Relaxed structures from a DFT study of Fe on C's site in SiC (P63mc)

They can include metastable forms and reference structures, such as a clean host or a free molecule. Learned potentials proposed many of the starting structures, and made any amorphous part.

A periodic cell (C47FeSi48, charge -2), relaxed in r2SCAN:
96
Lattice="0 0 10.0772 9.2335 5.3309 0 0 10.6619 0" pbc="T T T"
Si 4.6 2.656 0.006
Si 3.065 5.343 0.009
Si 6.116 5.331 0.001
Si 1.514 8.02 0.018
Si 4.606 7.992 0.005
Si 7.702 7.962 0.018
Si 6.16 10.644 0.008
Si 9.224 10.654 0.005
Si 7.675 13.292 0.001
Si 8.991 5.19 0.368
Fe 1.387 11.462 1.328
C 4.61 2.661 1.893
C 1.588 2.784 1.889
C 6.05 5.338 1.882
C 3.06 5.352 1.894
C 1.524 7.974 1.907
C 4.609 7.987 1.894
C 7.668 7.994 1.906
C 3.206 10.646 1.89
C 6.164 10.634 1.894
C 9.221 10.66 1.894
C 7.648 13.231 1.882
Si 7.618 15.059 2.311
Si 3.085 1.781 2.548
Si 0.029 1.871 2.541
Si 4.571 4.436 2.522
Si 1.535 4.463 2.515
Si 3.072 7.11 2.528
Si 6.136 7.093 2.517
Si 1.636 9.751 2.542
Si 4.633 9.76 2.514
Si 7.694 9.765 2.528
Si 6.128 12.401 2.522
Si 9.211 12.429 2.517
C 7.712 4.452 4.309
C 3.068 1.771 4.429
C 4.605 4.434 4.418
C 1.535 4.458 4.415
C 3.074 7.109 4.426
C 6.149 7.103 4.414
C 9.219 7.124 4.43
C 1.546 9.752 4.43
C 4.629 9.761 4.414
C 7.694 9.769 4.426
C 6.143 12.432 4.418
C 9.226 12.435 4.414
Si 1.529 2.675 5.038
Si 4.606 2.659 5.046
Si 3.071 5.332 5.045
Si 6.168 5.32 5.005
Si 9.232 5.33 5.006
Si 4.617 7.994 5.044
Si 3.082 10.648 5.038
Si 6.153 10.655 5.045
Si 9.231 10.662 5.044
Si 7.691 13.342 5.005
Si 1.531 7.991 5.055
Si 7.687 7.991 5.056
C 1.526 2.667 6.917
C 4.606 2.659 6.928
C 3.068 5.33 6.928
C 6.157 5.32 6.912
C 9.22 5.323 6.901
C 1.521 7.991 6.943
C 4.61 7.991 6.929
C 7.681 7.982 6.943
C 3.073 10.649 6.917
C 6.15 10.653 6.928
C 9.226 10.658 6.929
C 7.686 13.333 6.912
Si 1.526 0.88 7.584
Si 3.067 3.547 7.565
Si 6.147 3.548 7.559
Si 1.528 6.218 7.574
Si 4.612 6.213 7.553
Si 7.704 6.196 7.588
Si 3.065 8.881 7.564
Si 6.15 8.875 7.574
Si 9.224 8.875 7.563
Si 4.606 11.543 7.565
Si 7.687 11.548 7.553
Si 9.219 14.234 7.588
C 1.663 0.96 9.359
C 4.593 6.225 9.441
C 7.688 11.527 9.441
C 6.142 3.546 9.455
C 3.09 3.584 9.452
C 1.526 6.223 9.465
C 7.656 6.196 9.48
C 3.071 8.874 9.453
C 6.153 8.871 9.465
C 9.22 8.883 9.452
C 4.649 11.546 9.453
C 9.195 14.193 9.48
Si 1.546 2.68 10.038
Si 3.095 10.661 10.038

A periodic cell (C47FeSi48, charge -2, atomic moments summing to 0.9 μB), relaxed in r2SCAN:
96
Lattice="0 0 10.0772 9.2335 5.3309 0 0 10.6619 0" pbc="T T T"
Si 3.071 5.332 0.013
Si 6.158 5.324 0.016
Si 1.517 8.006 0.013
Si 4.608 7.987 0.013
Si 7.693 7.973 0.01
Si 6.149 10.653 0.013
Si 9.222 10.658 0.011
Si 4.598 13.316 0.009
Si 7.688 13.323 0.008
Si 9.115 5.267 0.094
Fe 1.425 0.831 1.317
C 4.622 2.668 1.894
C 1.579 2.777 1.904
C 6.152 5.332 1.901
C 3.085 5.351 1.897
C 1.525 7.975 1.899
C 4.621 7.989 1.898
C 7.673 7.995 1.901
C 3.167 10.632 1.912
C 6.162 10.645 1.897
C 9.23 10.665 1.898
C 7.684 13.281 1.886
Si 7.753 15.086 2.449
Si 0.01 1.832 2.542
Si 4.621 4.444 2.522
Si 1.545 4.463 2.518
Si 3.077 7.117 2.523
Si 6.149 7.093 2.523
Si 1.487 9.758 2.549
Si 4.617 9.764 2.518
Si 7.698 9.77 2.524
Si 3.097 12.443 2.549
Si 6.15 12.426 2.518
Si 9.22 12.437 2.521
C 3.069 1.771 4.428
C 4.6 4.433 4.417
C 7.663 4.428 4.407
C 1.529 4.457 4.417
C 3.072 7.105 4.42
C 6.146 7.097 4.42
C 9.21 7.109 4.429
C 1.53 9.754 4.441
C 4.623 9.756 4.418
C 7.689 9.77 4.42
C 6.14 12.427 4.415
C 9.219 12.435 4.418
Si 1.526 2.668 5.028
Si 3.068 5.329 5.042
Si 6.146 5.314 5.037
Si 1.53 7.99 5.046
Si 4.612 7.989 5.045
Si 7.682 7.994 5.045
Si 3.073 10.646 5.031
Si 6.147 10.653 5.041
Si 9.226 10.663 5.043
Si 4.606 13.32 5.045
Si 7.676 13.33 5.032
Si 9.211 15.977 5.018
C 1.524 2.665 6.912
C 4.608 2.66 6.928
C 3.068 5.327 6.93
C 6.139 5.324 6.928
C 9.214 5.322 6.906
C 1.53 7.984 6.928
C 4.607 7.987 6.934
C 7.68 7.996 6.926
C 3.071 10.65 6.916
C 6.146 10.655 6.929
C 9.222 10.658 6.931
C 7.679 13.318 6.923
Si 1.522 0.878 7.556
Si 3.066 3.546 7.56
Si 6.147 3.549 7.567
Si 1.528 6.215 7.571
Si 4.609 6.212 7.572
Si 7.685 6.212 7.556
Si 3.065 8.879 7.562
Si 6.145 8.878 7.571
Si 9.221 8.877 7.559
Si 4.604 11.543 7.563
Si 7.684 11.546 7.568
Si 9.222 14.213 7.556
C 1.559 0.9 9.363
C 3.076 3.562 9.449
C 7.654 6.226 9.427
C 9.216 14.179 9.43
C 6.143 3.546 9.461
C 1.53 6.215 9.464
C 4.609 6.213 9.463
C 3.07 8.865 9.455
C 6.147 8.877 9.464
C 9.213 8.888 9.452
C 4.622 11.544 9.451
C 7.685 11.539 9.457
Si 1.523 2.681 10.051
Si 3.083 10.639 10.061

A periodic cell (C47FeSi48), relaxed in r2SCAN:
96
Lattice="0 0 10.0772 9.2335 5.3309 0 0 10.6619 0" pbc="T T T"
Si 4.599 2.657 0.005
Si 3.063 5.32 0.008
Si 1.514 7.991 0.015
Si 4.596 7.986 0.009
Si 7.675 7.981 0.014
Si 6.137 10.657 0.008
Si 9.212 10.652 0.01
Fe 0.895 0.516 1.528
C 1.531 2.654 1.895
C 4.614 2.666 1.89
C 3.095 5.304 1.894
C 6.204 5.357 1.872
C 1.555 7.913 1.909
C 4.595 7.996 1.897
C 7.63 8.055 1.907
C 9.223 10.647 1.898
C 3.06 10.663 1.896
C 6.136 10.692 1.894
C 7.737 13.359 1.872
Si 7.881 4.551 2.431
Si 1.537 4.426 2.528
Si 4.653 4.433 2.518
Si 0.002 7.085 2.525
Si 3.086 7.065 2.533
Si 6.136 7.126 2.524
Si 4.599 9.783 2.528
Si 7.66 9.805 2.532
Si 6.162 12.478 2.518
Si 3.074 1.776 2.56
Si 9.13 7.244 2.636
Si 1.602 9.617 2.638
C 3.063 1.769 4.44
C 1.537 4.441 4.423
C 4.622 4.436 4.409
C 7.733 4.467 4.373
C 3.078 7.093 4.425
C 6.143 7.115 4.418
C 4.613 9.776 4.422
C 7.68 9.785 4.425
C 9.231 12.428 4.419
C 6.151 12.45 4.409
C 9.201 7.15 4.49
C 1.558 9.726 4.491
Si 0.011 0.008 5.042
Si 4.613 2.665 5.045
Si 3.082 5.32 5.044
Si 6.165 5.331 5.009
Si 4.607 7.995 5.048
Si 6.147 10.673 5.044
Si 9.226 10.657 5.049
Si 7.697 13.339 5.009
Si 1.529 2.673 5.068
Si 1.541 7.958 5.075
Si 7.662 8.02 5.074
Si 3.078 10.651 5.069
C 4.602 2.659 6.931
C 3.066 5.316 6.933
C 6.14 5.32 6.899
C 9.218 5.323 6.929
C 1.529 7.966 6.944
C 4.599 7.993 6.935
C 7.663 8.006 6.943
C 6.135 10.661 6.933
C 9.22 10.65 6.936
C 7.674 13.322 6.899
C 1.524 2.659 6.951
C 3.063 10.655 6.953
Si 6.143 3.549 7.548
Si 7.659 6.22 7.524
Si 9.214 14.186 7.524
Si 1.52 0.879 7.573
Si 3.067 3.545 7.572
Si 1.526 6.199 7.577
Si 4.603 6.211 7.553
Si 3.058 8.871 7.571
Si 6.131 8.886 7.577
Si 9.212 8.877 7.571
Si 4.602 11.548 7.572
Si 7.678 11.545 7.553
C 6.138 3.547 9.449
C 7.627 6.221 9.394
C 9.199 14.159 9.394
C 1.524 0.881 9.467
C 3.061 3.544 9.462
C 1.522 6.203 9.469
C 4.593 6.212 9.451
C 3.055 8.868 9.463
C 6.132 8.881 9.469
C 9.206 8.876 9.463
C 4.599 11.543 9.462
C 7.675 11.536 9.452
Si 9.123 5.27 9.92
Si 1.505 2.671 10.074
Si 6.129 5.329 10.065
Si 3.065 10.633 10.075
Si 7.677 13.308 10.065

A periodic cell (C47FeSi48, charge +2, atomic moments summing to 1.9 μB), relaxed in r2SCAN:
96
Lattice="0 0 10.0772 9.2335 5.3309 0 0 10.6619 0" pbc="T T T"
Si 4.606 2.66 0.002
Si 3.067 5.322 0.001
Si 4.606 7.982 0.004
Si 6.141 10.657 0.001
Si 9.215 10.661 0.004
Fe 0.816 0.471 1.54
C 1.524 2.645 1.892
C 4.614 2.665 1.89
C 3.082 5.299 1.888
C 6.191 5.341 1.876
C 1.549 7.917 1.888
C 4.601 7.988 1.895
C 7.631 8.046 1.888
C 3.05 10.66 1.892
C 6.127 10.682 1.888
C 9.219 10.653 1.895
C 7.719 13.353 1.877
Si 4.636 4.433 2.522
Si 1.531 4.452 2.534
Si 7.769 4.485 2.482
Si 3.098 7.051 2.53
Si 6.133 7.109 2.529
Si 4.62 9.763 2.534
Si 7.655 9.819 2.53
Si 9.222 12.419 2.529
Si 6.155 12.461 2.522
Si 3.092 1.785 2.559
Si 9.129 7.376 2.681
Si 1.717 9.548 2.682
C 3.068 1.772 4.435
C 1.534 4.437 4.421
C 4.619 4.436 4.408
C 7.714 4.454 4.38
C 3.076 7.091 4.419
C 6.145 7.109 4.417
C 4.609 9.772 4.421
C 7.679 9.78 4.419
C 6.15 12.444 4.408
C 9.228 12.43 4.418
C 9.214 7.14 4.487
C 1.556 9.741 4.488
Si 4.619 2.667 5.049
Si 3.081 5.317 5.046
Si 6.153 5.328 5.021
Si 9.228 5.328 5.036
Si 4.607 7.991 5.048
Si 6.145 10.671 5.046
Si 9.224 10.656 5.048
Si 7.69 13.327 5.021
Si 1.548 2.679 5.075
Si 1.538 7.946 5.075
Si 7.651 8.021 5.075
Si 3.093 10.664 5.075
C 4.607 2.66 6.932
C 3.068 5.319 6.931
C 6.137 5.321 6.906
C 9.219 5.322 6.926
C 1.537 7.969 6.939
C 4.604 7.99 6.931
C 7.67 8.008 6.939
C 6.14 10.66 6.93
C 9.221 10.654 6.932
C 7.676 13.316 6.906
C 1.53 2.663 6.953
C 3.07 10.655 6.953
Si 1.532 0.885 7.541
Si 6.146 3.548 7.549
Si 7.651 6.228 7.504
Si 9.219 14.173 7.504
Si 3.077 3.55 7.567
Si 1.53 6.196 7.57
Si 4.602 6.211 7.555
Si 3.07 8.87 7.563
Si 6.131 8.889 7.57
Si 9.217 8.886 7.563
Si 7.68 11.541 7.556
Si 4.613 11.552 7.567
C 6.145 3.548 9.449
C 7.63 6.235 9.401
C 9.214 14.152 9.401
C 1.526 0.881 9.471
C 3.069 3.545 9.461
C 1.527 6.205 9.463
C 4.6 6.21 9.453
C 3.067 8.87 9.458
C 6.137 8.882 9.463
C 9.215 8.883 9.458
C 4.604 11.547 9.461
C 7.677 11.541 9.454
Si 9.131 5.272 9.735
Si 1.52 2.692 10.059
Si 6.126 5.321 10.068
Si 1.536 7.977 10.07
Si 7.677 8.005 10.07
Si 3.09 10.633 10.059
Si 7.67 13.307 10.068

A periodic cell (C47FeSi48, charge +4), relaxed in r2SCAN:
96
Lattice="0 0 10.0772 9.2335 5.3309 0 0 10.6619 0" pbc="T T T"
Si 4.612 2.665 0
Si 3.062 5.345 0
Si 4.616 7.977 0.006
Si 6.158 10.644 0
Si 9.215 10.673 0.006
Fe 1.332 0.771 1.262
C 1.579 2.663 1.875
C 4.634 2.678 1.892
C 3.058 5.316 1.89
C 6.153 5.345 1.879
C 1.521 7.984 1.892
C 4.594 7.988 1.897
C 7.672 7.991 1.893
C 9.213 10.647 1.897
C 3.097 10.703 1.875
C 6.131 10.656 1.89
C 7.703 13.321 1.88
Si 4.584 4.439 2.546
Si 3.069 7.091 2.548
Si 7.673 9.777 2.547
Si 6.134 12.416 2.546
Si 3.158 1.823 2.599
Si 7.438 4.296 2.623
Si 1.513 4.468 2.578
Si 6.135 7.116 2.55
Si 9.174 7.214 2.613
Si 1.599 9.674 2.611
Si 4.626 9.74 2.576
Si 9.229 12.421 2.55
C 3.07 1.775 4.442
C 1.523 4.437 4.44
C 4.601 4.437 4.422
C 7.678 4.435 4.42
C 3.063 7.098 4.426
C 6.137 7.106 4.427
C 9.209 7.115 4.44
C 1.532 9.752 4.439
C 4.603 9.765 4.438
C 7.676 9.768 4.426
C 6.141 12.431 4.422
C 9.221 12.427 4.426
Si 9.224 5.327 5.035
Si 1.534 2.669 5.064
Si 4.618 2.668 5.065
Si 3.066 5.327 5.061
Si 6.117 5.345 5.059
Si 1.527 7.962 5.066
Si 4.597 7.986 5.062
Si 7.657 8.007 5.066
Si 3.077 10.659 5.063
Si 6.145 10.656 5.06
Si 9.212 10.653 5.062
Si 7.685 13.29 5.059
C 1.522 2.662 6.948
C 4.605 2.661 6.936
C 3.061 5.325 6.938
C 6.133 5.32 6.928
C 9.208 5.317 6.924
C 1.525 7.982 6.939
C 4.601 7.987 6.938
C 7.673 7.994 6.939
C 3.066 10.651 6.946
C 6.14 10.653 6.937
C 9.216 10.655 6.938
C 7.672 13.315 6.928
Si 1.521 0.878 7.507
Si 7.655 6.22 7.524
Si 4.616 11.551 7.549
Si 9.213 14.183 7.524
Si 6.141 3.547 7.555
Si 3.077 3.555 7.55
Si 1.522 6.205 7.568
Si 4.595 6.214 7.563
Si 3.066 8.862 7.553
Si 6.133 8.88 7.568
Si 9.206 8.887 7.553
Si 7.678 11.536 7.562
C 3.088 3.565 9.445
C 7.64 6.217 9.435
C 3.069 8.858 9.448
C 9.203 8.894 9.448
C 4.63 11.557 9.444
C 9.202 14.173 9.435
C 1.533 0.886 9.453
C 6.14 3.547 9.453
C 1.521 6.216 9.465
C 4.599 6.211 9.461
C 6.143 8.874 9.465
C 7.676 11.542 9.46
Si 9.118 5.266 9.872
Si 1.53 2.807 10.04
Si 3.196 10.586 10.042
Si 6.118 5.313 10.058
Si 1.526 7.986 10.075
Si 7.677 7.993 10.075
Si 7.658 13.307 10.058

A periodic cell (C47FeSi48, charge +4, atomic moments summing to 2.1 μB), relaxed in r2SCAN:
96
Lattice="0 0 10.0772 9.2335 5.3309 0 0 10.6619 0" pbc="T T T"
Si 3.073 5.341 0.003
Si 4.617 7.982 0.005
Si 7.677 8.001 -0.001
Si 6.162 10.652 0.003
Si 9.222 10.669 0.005
Fe 1.261 11.388 1.371
C 1.538 2.662 1.882
C 4.629 2.673 1.884
C 3.068 5.314 1.887
C 6.158 5.345 1.877
C 1.53 7.94 1.889
C 4.595 7.987 1.891
C 7.64 8.017 1.888
C 9.213 10.648 1.89
C 3.075 10.663 1.882
C 6.135 10.662 1.887
C 7.707 13.322 1.877
Si 4.604 4.44 2.534
Si 1.523 4.466 2.542
Si 3.082 7.077 2.537
Si 6.127 7.117 2.538
Si 4.628 9.748 2.542
Si 7.67 9.792 2.537
Si 6.145 12.429 2.534
Si 9.227 12.411 2.538
Si 3.15 1.82 2.587
Si 7.542 4.355 2.577
Si 9.13 7.27 2.639
Si 1.628 9.602 2.64
C 3.069 1.773 4.438
C 1.526 4.432 4.419
C 4.605 4.435 4.414
C 7.685 4.437 4.41
C 3.066 7.094 4.42
C 6.137 7.107 4.419
C 4.601 9.768 4.42
C 7.676 9.771 4.42
C 6.143 12.434 4.414
C 9.223 12.424 4.419
C 9.203 7.113 4.463
C 1.528 9.745 4.464
Si 3.063 5.321 5.048
Si 6.123 5.339 5.046
Si 9.217 5.322 5.047
Si 6.139 10.655 5.049
Si 7.684 13.297 5.046
Si 1.529 2.669 5.06
Si 4.615 2.665 5.057
Si 1.526 7.952 5.069
Si 4.594 7.987 5.051
Si 7.649 8.008 5.069
Si 9.213 10.649 5.051
Si 3.075 10.653 5.06
C 1.525 2.659 6.943
C 4.608 2.66 6.93
C 3.067 5.322 6.927
C 6.139 5.321 6.921
C 9.212 5.319 6.926
C 1.53 7.977 6.939
C 4.605 7.989 6.929
C 7.673 7.998 6.939
C 3.066 10.653 6.943
C 6.142 10.656 6.927
C 9.221 10.655 6.929
C 7.678 13.318 6.921
Si 1.515 0.875 7.529
Si 7.659 6.219 7.531
Si 9.215 14.186 7.531
Si 6.14 3.546 7.559
Si 3.071 3.551 7.554
Si 1.522 6.199 7.569
Si 4.595 6.211 7.561
Si 3.063 8.863 7.558
Si 6.129 8.881 7.57
Si 9.206 8.884 7.558
Si 4.61 11.547 7.554
Si 7.676 11.536 7.561
C 3.088 3.564 9.445
C 7.644 6.225 9.431
C 3.071 8.861 9.45
C 9.21 8.89 9.45
C 4.631 11.555 9.445
C 9.213 14.169 9.431
C 1.542 0.89 9.455
C 6.146 3.548 9.451
C 1.528 6.208 9.459
C 4.604 6.213 9.453
C 6.141 8.881 9.459
C 7.683 11.542 9.453
Si 9.132 5.273 9.871
Si 1.539 2.76 10.013
Si 3.16 10.615 10.012
Si 4.618 2.666 10.075
Si 6.127 5.321 10.064
Si 1.534 7.979 10.076
Si 7.671 13.307 10.064

A periodic cell (C47FeSi48, charge -4), relaxed in r2SCAN:
96
Lattice="0 0 10.0772 9.2335 5.3309 0 0 10.6619 0" pbc="T T T"
Si 0.001 5.328 0.009
Si 6.17 5.322 0.033
Si 3.082 5.354 0.016
Si 1.517 8.027 0.007
Si 4.614 7.998 0.011
Si 7.711 7.962 0.005
Si 6.175 10.652 0.017
Si 4.614 13.324 0.009
Si 7.691 13.334 0.028
Si 8.935 5.162 0.348
Fe 1.407 0.821 1.252
C 4.619 2.667 1.895
C 1.581 2.781 1.888
C 6.111 5.333 1.913
C 3.078 5.359 1.9
C 1.516 7.981 1.896
C 4.617 7.992 1.896
C 7.671 7.987 1.898
C 3.171 10.632 1.896
C 6.165 10.636 1.9
C 9.23 10.662 1.895
C 7.663 13.251 1.9
Si 7.772 15.102 2.378
Si 0.016 1.786 2.519
Si 4.607 4.448 2.525
Si 1.542 4.458 2.503
Si 3.067 7.123 2.518
Si 6.146 7.082 2.526
Si 1.461 9.789 2.525
Si 4.611 9.765 2.503
Si 7.699 9.759 2.52
Si 3.081 12.436 2.537
Si 6.147 12.414 2.52
Si 9.207 12.444 2.524
C 4.579 4.429 4.422
C 7.622 4.401 4.43
C 1.523 4.456 4.41
C 3.067 7.105 4.417
C 6.142 7.085 4.426
C 9.209 7.099 4.419
C 1.52 9.756 4.429
C 4.619 9.751 4.41
C 7.687 9.765 4.417
C 3.058 12.426 4.426
C 6.125 12.409 4.419
C 9.207 12.439 4.423
Si 1.513 2.665 5.026
Si 3.06 5.329 5.042
Si 1.525 7.999 5.043
Si 4.612 7.984 5.044
Si 7.689 7.983 5.043
Si 3.064 10.635 5.028
Si 6.142 10.645 5.042
Si 9.222 10.665 5.042
Si 4.602 13.317 5.044
Si 7.646 13.338 5.047
Si 9.18 15.958 5.002
Si 6.141 5.284 5.051
C 1.526 2.672 6.901
C 3.068 5.332 6.932
C 6.136 5.335 6.941
C 9.211 5.32 6.905
C 1.53 7.99 6.924
C 4.612 7.988 6.933
C 7.687 7.994 6.921
C 3.078 10.647 6.903
C 6.15 10.652 6.931
C 9.225 10.663 6.93
C 4.611 13.323 6.926
C 7.687 13.309 6.939
Si 3.065 8.883 7.548
Si 9.226 8.876 7.546
Si 3.068 3.544 7.568
Si 6.153 3.552 7.562
Si 1.528 6.224 7.573
Si 4.613 6.218 7.583
Si 7.69 6.211 7.577
Si 6.154 8.872 7.574
Si 1.53 11.544 7.564
Si 4.602 11.544 7.57
Si 7.692 11.546 7.579
Si 9.222 14.219 7.578
C 1.752 1.011 9.308
C 7.645 6.231 9.431
C 3.08 8.875 9.441
C 9.228 8.892 9.439
C 9.216 14.168 9.436
C 3.108 3.603 9.454
C 1.537 6.225 9.464
C 4.611 6.229 9.467
C 6.16 8.877 9.465
C 4.673 11.55 9.456
C 7.699 11.533 9.462
C 6.149 14.21 9.458
Si 1.56 2.694 10.026
Si 3.113 10.664 10.034

A periodic cell (C47FeSi48, charge -1, atomic moments summing to 0.6 μB), relaxed in r2SCAN:
96
Lattice="0 0 10.0772 9.2335 5.3309 0 0 10.6619 0" pbc="T T T"
Si 3.062 5.336 0
Si 1.515 8.005 0.01
Si 4.605 7.984 0.001
Si 7.69 7.971 0.009
Si 6.152 10.645 0
Si 9.217 10.658 0.002
Si 9.064 5.233 0.224
Fe 1.429 11.485 1.307
C 4.622 2.668 1.883
C 1.597 2.775 1.898
C 6.079 5.337 1.874
C 3.063 5.351 1.886
C 1.524 7.98 1.898
C 4.612 7.989 1.889
C 7.673 7.991 1.897
C 6.165 10.637 1.886
C 3.202 10.658 1.899
C 9.224 10.662 1.89
C 7.662 13.258 1.875
Si 7.631 4.405 2.374
Si 0.021 1.859 2.531
Si 4.584 4.44 2.517
Si 1.538 4.468 2.519
Si 3.074 7.111 2.522
Si 6.14 7.096 2.514
Si 1.621 9.75 2.531
Si 4.639 9.76 2.519
Si 7.696 9.767 2.523
Si 6.138 12.41 2.516
Si 9.215 12.43 2.515
Si 3.113 1.798 2.56
C 7.704 4.447 4.338
C 3.072 1.774 4.432
C 4.606 4.437 4.411
C 1.532 4.456 4.414
C 3.072 7.108 4.418
C 6.148 7.102 4.409
C 9.218 7.117 4.418
C 1.539 9.754 4.418
C 4.624 9.761 4.414
C 7.691 9.769 4.419
C 6.144 12.433 4.41
C 9.225 12.435 4.41
Si 1.53 2.673 5.033
Si 4.611 2.662 5.043
Si 3.07 5.332 5.039
Si 6.16 5.323 5.01
Si 9.231 5.329 5.009
Si 1.529 7.989 5.047
Si 4.614 7.992 5.039
Si 7.684 7.992 5.046
Si 3.079 10.65 5.033
Si 6.152 10.655 5.039
Si 9.228 10.661 5.04
Si 7.689 13.333 5.011
C 1.526 2.664 6.917
C 4.607 2.66 6.924
C 3.067 5.329 6.923
C 6.154 5.321 6.91
C 9.22 5.322 6.906
C 1.522 7.989 6.934
C 4.608 7.989 6.924
C 7.681 7.985 6.933
C 3.069 10.651 6.917
C 6.148 10.654 6.923
C 9.223 10.658 6.925
C 7.685 13.33 6.911
Si 4.61 6.212 7.549
Si 7.684 11.547 7.55
Si 1.523 0.88 7.564
Si 6.146 3.549 7.554
Si 3.068 3.551 7.553
Si 1.527 6.215 7.565
Si 7.694 6.202 7.569
Si 3.066 8.877 7.556
Si 6.146 8.876 7.564
Si 9.221 8.878 7.555
Si 4.608 11.543 7.554
Si 9.219 14.223 7.57
C 1.59 0.918 9.387
C 6.139 3.544 9.449
C 3.076 3.568 9.442
C 4.594 6.217 9.439
C 3.066 8.861 9.448
C 9.208 8.887 9.447
C 4.628 11.541 9.443
C 7.681 11.532 9.439
C 1.522 6.217 9.457
C 7.654 6.201 9.464
C 6.146 8.871 9.456
C 9.198 14.19 9.465
Si 1.521 2.7 10.043
Si 3.099 10.629 10.043
Si 4.597 2.654 10.074
Si 6.117 5.326 10.07
Si 7.671 13.296 10.071

A periodic cell (C47FeSi48, charge +1, atomic moments summing to 1.1 μB), relaxed in r2SCAN:
96
Lattice="0 0 10.0772 9.2335 5.3309 0 0 10.6619 0" pbc="T T T"
Si 4.605 2.666 0.004
Si 3.061 5.326 0.006
Si 1.524 7.994 0.009
Si 4.603 7.989 0.006
Si 7.672 8.001 0.002
Si 6.143 10.663 0.007
Si 9.215 10.659 0.008
Fe 0.918 11.119 1.474
C 1.538 2.638 1.888
C 4.622 2.667 1.89
C 3.088 5.307 1.892
C 6.192 5.356 1.868
C 1.552 7.942 1.906
C 4.601 7.997 1.895
C 7.648 8.036 1.896
C 9.227 10.65 1.896
C 3.066 10.663 1.899
C 6.145 10.685 1.893
C 7.735 13.354 1.873
Si 1.535 4.432 2.532
Si 4.646 4.434 2.52
Si 7.81 4.513 2.46
Si 0.003 7.089 2.53
Si 3.091 7.069 2.534
Si 6.138 7.123 2.524
Si 4.617 9.777 2.534
Si 7.672 9.8 2.532
Si 6.165 12.471 2.523
Si 9.148 7.237 2.631
Si 3.092 12.446 2.557
Si 1.663 9.608 2.711
C 1.539 4.436 4.421
C 4.622 4.436 4.407
C 7.729 4.463 4.382
C 0.004 7.099 4.421
C 3.08 7.093 4.425
C 6.146 7.115 4.415
C 4.616 9.777 4.425
C 7.685 9.783 4.421
C 3.071 12.432 4.437
C 6.156 12.449 4.411
C 9.211 7.136 4.476
C 1.565 9.73 4.527
Si 4.62 2.667 5.047
Si 3.083 5.319 5.045
Si 6.16 5.333 5.01
Si 4.61 7.996 5.048
Si 6.152 10.673 5.045
Si 9.229 10.656 5.048
Si 7.7 13.333 5.016
Si 0.008 0.005 5.051
Si 1.538 2.671 5.065
Si 1.546 7.95 5.089
Si 7.665 8.019 5.063
Si 3.094 10.661 5.083
C 1.528 2.661 6.95
C 4.608 2.663 6.932
C 3.066 5.321 6.932
C 6.136 5.322 6.895
C 9.215 5.328 6.935
C 4.602 7.995 6.934
C 7.668 8.013 6.931
C 6.141 10.665 6.932
C 9.222 10.655 6.935
C 7.679 13.324 6.905
C 1.533 7.969 6.953
C 3.071 10.659 6.961
Si 6.147 3.554 7.547
Si 7.646 6.233 7.503
Si 9.218 14.187 7.521
Si 1.526 0.885 7.559
Si 3.073 3.55 7.566
Si 1.528 6.201 7.578
Si 4.602 6.214 7.552
Si 3.066 8.874 7.57
Si 6.134 8.891 7.57
Si 9.215 8.883 7.564
Si 7.682 11.547 7.555
Si 4.612 11.555 7.57
C 6.142 3.554 9.448
C 7.598 6.249 9.375
C 9.206 14.176 9.408
C 1.52 0.882 9.469
C 3.066 3.55 9.459
C 1.522 6.212 9.471
C 4.588 6.217 9.451
C 3.062 8.874 9.463
C 6.134 8.891 9.463
C 9.212 8.882 9.459
C 7.678 11.544 9.453
C 4.607 11.554 9.462
Si 9.084 5.306 9.808
Si 1.518 2.686 10.067
Si 6.117 5.332 10.06
Si 3.09 10.638 10.064
Si 7.674 13.313 10.066

A periodic cell (C47FeSi48, charge +3, atomic moments summing to 2.7 μB), relaxed in r2SCAN:
96
Lattice="0 0 10.0772 9.2335 5.3309 0 0 10.6619 0" pbc="T T T"
Si 4.613 7.981 0.001
Si 9.218 10.667 0.001
Fe 1.248 0.72 1.38
C 1.538 2.661 1.883
C 4.628 2.672 1.884
C 3.068 5.316 1.887
C 6.156 5.346 1.876
C 1.528 7.939 1.889
C 4.594 7.989 1.891
C 7.639 8.016 1.888
C 9.215 10.646 1.89
C 3.073 10.664 1.884
C 6.135 10.662 1.887
C 7.706 13.321 1.877
Si 4.602 4.437 2.535
Si 1.522 4.464 2.541
Si 3.081 7.076 2.537
Si 6.124 7.116 2.538
Si 4.627 9.749 2.542
Si 7.668 9.793 2.537
Si 6.142 12.429 2.536
Si 9.223 12.408 2.538
Si 3.147 1.818 2.589
Si 7.541 4.355 2.578
Si 9.127 7.275 2.645
Si 1.631 9.598 2.647
C 3.071 1.773 4.441
C 1.526 4.432 4.42
C 4.606 4.436 4.416
C 7.686 4.438 4.412
C 3.065 7.095 4.421
C 6.136 7.107 4.42
C 4.602 9.768 4.421
C 7.677 9.769 4.421
C 6.145 12.433 4.417
C 9.223 12.423 4.42
C 9.205 7.114 4.467
C 1.53 9.746 4.468
Si 3.068 5.323 5.049
Si 6.127 5.341 5.046
Si 9.22 5.323 5.05
Si 6.144 10.657 5.049
Si 7.689 13.298 5.046
Si 1.535 2.671 5.062
Si 4.621 2.668 5.057
Si 1.528 7.953 5.07
Si 4.597 7.989 5.052
Si 7.651 8.009 5.07
Si 9.217 10.649 5.051
Si 3.081 10.656 5.063
C 1.525 2.659 6.947
C 4.608 2.66 6.932
C 3.064 5.322 6.929
C 6.138 5.32 6.922
C 9.213 5.319 6.93
C 1.528 7.977 6.941
C 4.601 7.988 6.932
C 7.672 7.997 6.94
C 3.064 10.653 6.947
C 6.14 10.655 6.929
C 9.218 10.653 6.931
C 7.677 13.318 6.922
Si 1.522 0.879 7.526
Si 3.078 3.553 7.55
Si 7.661 6.22 7.527
Si 9.217 14.186 7.527
Si 6.144 3.547 7.554
Si 1.526 6.2 7.564
Si 4.599 6.212 7.556
Si 3.067 8.865 7.554
Si 6.132 8.883 7.564
Si 9.211 8.886 7.553
Si 7.679 11.538 7.556
Si 4.616 11.55 7.55
C 3.087 3.564 9.446
C 7.643 6.225 9.431
C 4.629 11.554 9.447
C 9.212 14.169 9.431
C 1.543 0.891 9.459
C 6.145 3.548 9.452
C 1.528 6.208 9.458
C 4.603 6.214 9.453
C 3.07 8.863 9.452
C 6.14 8.88 9.459
C 9.21 8.889 9.451
C 7.683 11.541 9.454
Si 9.131 5.272 9.861
Si 1.536 2.755 10.009
Si 3.153 10.615 10.01
Si 4.613 2.664 10.071
Si 3.069 5.338 10.075
Si 6.122 5.318 10.06
Si 1.531 7.976 10.072
Si 7.674 8 10.072
Si 6.157 10.651 10.076
Si 7.666 13.305 10.06
